Relaxed structures: In0.125Ga0.875As/In0.0625Al0.3125Ga0.625As0.8125Sb0.1875 on In0.125Al0.875As(001)

Each layer is strained to the substrate's lattice, and an alloy is one quasirandom cell.

Bulk In0.0625Al0.3125Ga0.625As0.8125Sb0.1875, strained in its (001) plane (5 Al, 13 As, 10 Ga, 1 In and 3 Sb atoms), relaxed in r2SCAN+rVV10:
32
Lattice="8.0865 0 0 0 8.0865 0 0 0 11.6376" pbc="T T T"
Ga 3.972 4.036 0.625
Ga 4.038 0.014 0.7
Al 0.116 3.938 0.726
Ga 0.002 0.075 0.795
As 2.066 0.03 2.158
As 6.017 0.046 2.157
As 2.076 4.007 2.182
Sb 6.041 4.019 2.181
Ga 2.125 6.079 3.534
Al 2.065 2 3.636
Ga 5.95 6.176 3.608
Al 6.031 1.916 3.728
As 0.025 1.907 5.026
Sb 0.013 6.158 5.031
As 4.025 2.013 5.123
As 4.022 6.081 5.114
Ga 4.025 0.019 6.545
Al 4.038 4.029 6.535
Al 0.011 0.094 6.648
In 8.082 3.953 6.63
As 2.053 0.035 7.997
As 6.027 0.033 8.001
As 2.145 4.016 8.084
As 5.933 4.015 8.084
Ga 2.117 6.103 9.382
Ga 5.959 6.085 9.405
Ga 2.056 1.988 9.482
Ga 6.022 2.006 9.502
As 0.014 1.995 10.885
As 4.025 1.996 10.913
Sb 0.01 6.077 10.883
As 4.023 6.096 10.899

A superlattice of the two layers (8 Al, 43 As, 35 Ga, 5 In and 5 Sb atoms), relaxed in r2SCAN:
96
Lattice="8.0865 0 0 0 8.0865 0 0 0 34.5442" pbc="T T T"
Ga 0.025 3.99 0.716
Ga 4.02 4.068 0.654
Ga 3.985 8.055 0.695
In 0.054 0.08 0.769
As 6.052 4.12 2.044
As 2.038 4.03 2.148
As 5.952 7.994 2.129
As 2.134 0.012 2.285
In 6.028 2.036 3.59
Ga 2.068 2.052 3.632
Ga 2.034 6.035 3.601
Ga 6.053 6.041 3.568
As 4.05 6.043 5.009
As 8.081 6.058 4.988
As 0.084 2.023 5.06
As 3.965 2.034 5.133
Ga 0.014 4.054 6.432
Ga 4.035 4.068 6.45
Ga 0.016 8.072 6.43
Ga 4.031 8.056 6.447
As 6.057 4.046 7.813
As 2.033 4.059 7.835
As 6.069 8.084 7.833
As 2.02 8.071 7.856
Ga 2.039 2.037 9.234
Ga 6.05 2.039 9.226
Ga 6.051 6.049 9.225
Ga 2.036 6.052 9.236
As 8.084 2.113 10.592
As 0.006 5.979 10.569
As 4.048 2.023 10.674
As 4.035 6.063 10.651
Ga 0.019 4.064 12.061
Ga 4.031 4.058 12.078
In 0.002 8.074 12.073
Ga 4.039 8.071 12.073
As 6.076 4.134 13.44
As 2.018 4.047 13.513
As 5.97 7.996 13.544
As 2.113 0 13.565
Ga 2.031 2.019 14.934
Ga 2.041 6.07 14.942
In 6.069 2.052 14.987
Ga 6.048 6.037 14.978
As 3.93 2.034 16.434
As 4.022 6.046 16.388
As 0.024 6.079 16.359
As 0.125 2.006 16.459
Ga 3.935 4.04 17.796
Al 0.131 4.071 17.775
Ga 4.018 8.085 17.787
Ga 0.031 8.056 17.851
As 6.03 0.022 19.204
As 2.032 4.043 19.308
Sb 6.064 4.026 19.252
As 2.062 8.074 19.256
Al 2.039 1.992 20.698
Ga 2.129 6.079 20.671
Ga 5.944 6.173 20.682
Al 6.055 1.903 20.772
As 0.02 1.899 22.105
Sb 8.082 6.161 22.122
As 4.031 2.011 22.156
As 4.037 6.078 22.209
Ga 4.031 0.031 23.604
Al 4.044 4.014 23.6
Al 0.006 0.094 23.724
In 8.077 3.948 23.703
As 2.055 0.037 25.053
As 6.027 0.035 25.064
As 2.148 4.012 25.148
As 5.929 4.01 25.156
Ga 2.118 6.108 26.439
Ga 2.056 1.981 26.54
Ga 5.958 6.09 26.466
Ga 6.024 1.998 26.56
As 0.011 1.994 27.937
Sb 0.01 6.078 27.943
As 4.028 1.978 27.962
As 4.023 6.116 27.956
Ga 3.976 4.032 29.266
Ga 4.041 0.023 29.426
Al 0.109 3.93 29.413
Ga 8.084 0.082 29.488
As 2.096 3.994 30.82
Sb 6.016 4.015 30.843
As 2.049 0.048 30.865
As 6.033 0.054 30.886
Ga 2.122 6.052 32.162
Al 2.07 2.036 32.33
Ga 5.947 6.153 32.295
Al 6.021 1.951 32.438
As 0.027 2.106 33.71
Sb 0.037 6.011 33.669
As 4.014 1.998 33.845
As 3.987 6.084 33.752
